Tetragonal Pt6SiSb from first principles

Pt6SiSb was built from Ni6SiSb (P4/mmm; itself a constructed crystal) by replacing Ni by Pt.

Method
PBEsol: plane-wave DFT (VASP), gave the structure
HSE06: hybrid DFT (VASP), at the PBEsol geometry
MACE-MPA-0: machine-learned potential, relaxed for itself
r2SCAN: meta-GGA DFT (VASP), relaxed for itself

Computing times, on virtual CPUs of a shared Intel Xeon server
Method | k-points | One run
PBEsol (VASP) | 11×11×6 | 73 s on 2 CPUs
r2SCAN (VASP) | 11×11×6 | 1.8 min on 6 CPUs
TM (VASP) | 11×11×6 | 1.9 min on 6 CPUs
HSE06 (VASP) | 10×10×6 | 76 min on 16 CPUs
MACE-MPA-0 | n/a | under 1 s on 1 CPU
One run is the wall time to compute the 8-atom cell from scratch, at fixed geometry with those k-points, plus any analysis of its bands, orbitals and charges, which differs between methods. HSE06 (VASP) takes its exact exchange from every second k-point along each axis.

A machine-learned potential finds that this structure, once disturbed, distorts and gains at least 107 meV per atom. HSE06 tends to make a metal's bands too wide and its moments too large, so a GGA is often nearer to measurement. The density of states is a broadened average over interpolated bands, and can be 20% or more from the value at the Fermi level itself.

Properties
Formation energy (eV/atom): PBEsol gives −0.237, MACE-MPA-0 gives −0.245, r2SCAN gives −0.199
Volume per atom (Å³): PBEsol gives 15.46, MACE-MPA-0 gives 15.97, r2SCAN gives 15.70
Density of states at E_F (states/eV per atom): PBEsol gives 0.65, HSE06 gives 0.36, r2SCAN gives 0.58

It has no band gap in PBEsol, and the states at the Fermi level are mainly Pt d. It has none in HSE06 either. Local-orbital BLYP in the program SIESTA disagrees on the volume per atom, giving 17.21 Å³.

Stability
At 0 K, MACE-MPA-0 finds it unstable against strain.

Structure
The crystal is tetragonal (P4/mmm). Its primitive cell in extended XYZ format, in Å:
8
Lattice="3.9744 0 0 0 3.9744 0 0 0 7.8282" pbc="T T T"
Si 1.987 1.987 0
Pt 0 0 0
Pt 0 0 3.914
Pt 0 1.987 1.828
Pt 0 1.987 6
Pt 1.987 0 1.828
Pt 1.987 0 6
Sb 1.987 1.987 3.914